Relaxed point defects in TiWCu (P4/nmm)

Each is one defect in a periodic cell, named by the atoms that it adds and removes. Nearby atoms may have rearranged, and its site needn't be the most stable one. Unless it was free, the lattice is the bulk crystal's, which may come from another functional.

One interstitial N atom (Cu16NTi16W16), relaxed in r2SCAN with the lattice free:
49
Lattice="-6.2771 -6.2771 0 6.2771 0 -8.9823 25.1084 0.0001 -17.9645" pbc="T T T"
W 24.313 -3.925 -23.218
W 27.446 -0.792 -23.218
W 19.595 -5.5 -21.721
W 22.744 -2.351 -21.721
Ti 21.169 -3.925 -20.18
Ti 24.308 -0.787 -20.078
Ti 18.051 -3.925 -20.039
Ti 21.169 -0.806 -20.039
Cu 16.477 -5.51 -18.612
Cu 19.545 -5.549 -18.64
Cu 19.545 -2.301 -18.64
Cu 22.794 -2.301 -18.64
Cu 14.892 -3.925 -17.309
Cu 18.013 -3.925 -17.329
Cu 18.031 -0.787 -17.283
Cu 21.169 -0.769 -17.329
Ti 13.312 -5.505 -15.89
Ti 16.472 -5.505 -15.89
Ti 19.675 -2.431 -15.877
Ti 16.472 -2.345 -15.89
W 14.892 -3.925 -14.277
W 18.031 -0.787 -14.277
W 11.749 -3.925 -14.235
W 14.892 -0.782 -14.235
W 13.318 -2.351 -12.739
W 7.026 -5.515 -12.646
W 10.205 -5.515 -12.646
W 10.205 -2.336 -12.646
Ti 5.457 -3.925 -11.057
Ti 8.615 -0.767 -11.057
Ti 11.754 -0.787 -11.096
Ti 8.615 -3.925 -11.022
Cu 3.962 -5.549 -9.657
Cu 7.031 -5.51 -9.63
Cu 7.031 -2.341 -9.63
Cu 10.2 -2.341 -9.63
Cu 2.338 -3.925 -8.816
Cu 5.494 -3.925 -8.347
Cu 5.477 -0.787 -8.3
Cu 8.615 -0.804 -8.347
N 2.338 -3.925 -6.967
Ti 0.844 -5.419 -6.894
Ti 3.832 -5.419 -6.894
Ti 3.832 -2.431 -6.894
Ti 7.035 -2.345 -6.908
W 5.477 -0.787 -5.294
W 2.338 -3.925 -4.981
W -2.365 -5.5 -3.757
W 0.749 -2.336 -3.664
